Relaxed surfaces of Pd3In2S2 (R-3m)

Miller indices refer to the conventional cell with roughly a = 5.8 Å, c = 13.8 Å. A slab's termination, or an adsorbate's site, needn't be the most stable one. Unless it was free, the lattice is the bulk crystal's, which may come from another functional.

A (0001) slab (6 In, 9 Pd and 6 S atoms), relaxed in r2SCAN with the first 7 atoms held:
21
Lattice="5.803 0 0 -2.9015 5.0256 0 0 0 27.3484" pbc="T T F"
In 0 3.35 11.723
S 2.902 1.675 12.374
In 0 0 14
Pd 2.902 0 14
Pd -1.451 2.513 14
Pd 1.451 2.513 14
S 0 3.35 15.625
In 0 0 7.005
S 0 3.35 7.762
Pd 0 1.689 9.459
Pd -1.439 4.181 9.459
Pd 1.439 4.181 9.459
In 2.902 1.675 9.603
S 0 0 11.033
In 2.902 1.675 16.263
S 0 0 16.913
Pd 1.476 0.852 18.476
Pd 4.327 0.852 18.476
Pd 2.902 3.321 18.476
In 0 3.35 18.464
S 2.902 1.675 20.121

A (0001) slab (12 In, 18 Pd and 12 S atoms), relaxed in r2SCAN:
42
Lattice="5.803 0 0 0 10.0511 0 0 0 27.999" pbc="T T F"
In 0 0.007 7.009
S 0 3.356 7.838
S 2.902 8.368 7.803
Pd 0 1.679 9.483
Pd 1.428 4.163 9.509
Pd 4.375 4.163 9.509
Pd 2.902 6.739 9.501
Pd 1.464 9.217 9.471
Pd 4.339 9.217 9.471
In 2.902 1.692 9.585
In 0 6.681 9.562
S 2.902 5.037 11.049
S 0 10.036 11.068
In 0 3.366 11.73
In 2.902 8.362 11.728
S 2.902 1.67 12.363
S 0 6.705 12.371
In 0 0 14
Pd 2.902 0 14
Pd 1.452 2.517 13.989
Pd 4.351 2.517 13.989
Pd 0 5.026 14
In 2.902 5.026 14
Pd 1.452 7.534 14.01
Pd 4.351 7.534 14.01
S 0 3.346 15.628
S 2.902 8.382 15.636
In 2.902 1.689 16.271
In 0 6.685 16.269
S 0 0.015 16.931
S 2.902 5.015 16.95
In 0 3.37 18.437
In 2.902 8.359 18.414
Pd 1.464 0.834 18.528
Pd 4.339 0.834 18.528
Pd 2.902 3.313 18.498
Pd 1.428 5.888 18.49
Pd 4.375 5.888 18.49
Pd 0 8.373 18.516
S 2.902 1.683 20.196
S 0 6.695 20.161
In 0 10.045 20.99
